Relaxed structures: K3RbSeTe4

Biaxial strain was applied to K3RbSeTe4 in the (001) plane. Positive strain is tensile. The atoms and the rest of the lattice relaxed, so that the only stress is the imposed one.

K3RbSeTe4 (Imm2), -0.5% biaxial strain in the (001) plane, relaxed in PBE (GPAW) (doubtful):
{"group": "Imm2", "cell": {"a": 10.248, "b": 10.319, "c": 14.667}, "sites": [["K", "4c", 0.224, 0, 0.6168], ["K", "4d", 0, 0.2265, 0.8863], ["K", "4d", 0, 0.2307, 0.3893], ["Rb", "4c", 0.2218, 0, 0.112], ["Se", "2b", 0, 0.5, 0.2509], ["Se", "2b", 0, 0.5, 0.754], ["Te", "4c", 0.2201, 0.5, 0.8646], ["Te", "4c", 0.2243, 0.5, 0.3604], ["Te", "4d", 0, 0.2776, 0.6437], ["Te", "4d", 0, 0.2851, 0.1413]]}

K3RbSeTe4 (Imm2), -1% biaxial strain in the (001) plane, relaxed in PBE (GPAW) (doubtful):
{"group": "Imm2", "cell": {"a": 10.197, "b": 10.267, "c": 14.705}, "sites": [["K", "4c", 0.2237, 0, 0.6167], ["K", "4d", 0, 0.2262, 0.8865], ["K", "4d", 0, 0.2303, 0.3894], ["Rb", "4c", 0.2217, 0, 0.1116], ["Se", "2b", 0, 0.5, 0.251], ["Se", "2b", 0, 0.5, 0.754], ["Te", "4c", 0.2208, 0.5, 0.8645], ["Te", "4c", 0.2249, 0.5, 0.3606], ["Te", "4d", 0, 0.277, 0.6437], ["Te", "4d", 0, 0.2847, 0.1413]]}

K3RbSeTe4 (Imm2), -1.5% biaxial strain in the (001) plane, relaxed in PBE (GPAW) (doubtful):
{"group": "Imm2", "cell": {"a": 10.145, "b": 10.215, "c": 14.747}, "sites": [["K", "4c", 0.2235, 0.5, 0.614], ["K", "4d", 0, 0.27, 0.3871], ["K", "4d", 0, 0.2738, 0.8842], ["Rb", "4c", 0.2218, 0.5, 0.1086], ["Se", "2a", 0, 0, 0.2486], ["Se", "2a", 0, 0, 0.7515], ["Te", "4c", 0.2216, 0, 0.8619], ["Te", "4c", 0.2256, 0, 0.3581], ["Te", "4d", 0, 0.2157, 0.1389], ["Te", "4d", 0, 0.2238, 0.6414]]}

K3RbSeTe4 (Imm2), -1.5% biaxial strain in the (001) plane, other dimensions held, relaxed in PBE (GPAW) (doubtful):
{"group": "Imm2", "cell": {"a": 10.145, "b": 10.215, "c": 14.63}, "sites": [["K", "4c", 0.2233, 0.5, 0.6136], ["K", "4d", 0, 0.2702, 0.3872], ["K", "4d", 0, 0.2739, 0.8847], ["Rb", "4c", 0.2212, 0.5, 0.1089], ["Se", "2a", 0, 0, 0.2485], ["Se", "2a", 0, 0, 0.7516], ["Te", "4c", 0.222, 0, 0.8625], ["Te", "4c", 0.2259, 0, 0.3583], ["Te", "4d", 0, 0.216, 0.1383], ["Te", "4d", 0, 0.2238, 0.6409]]}
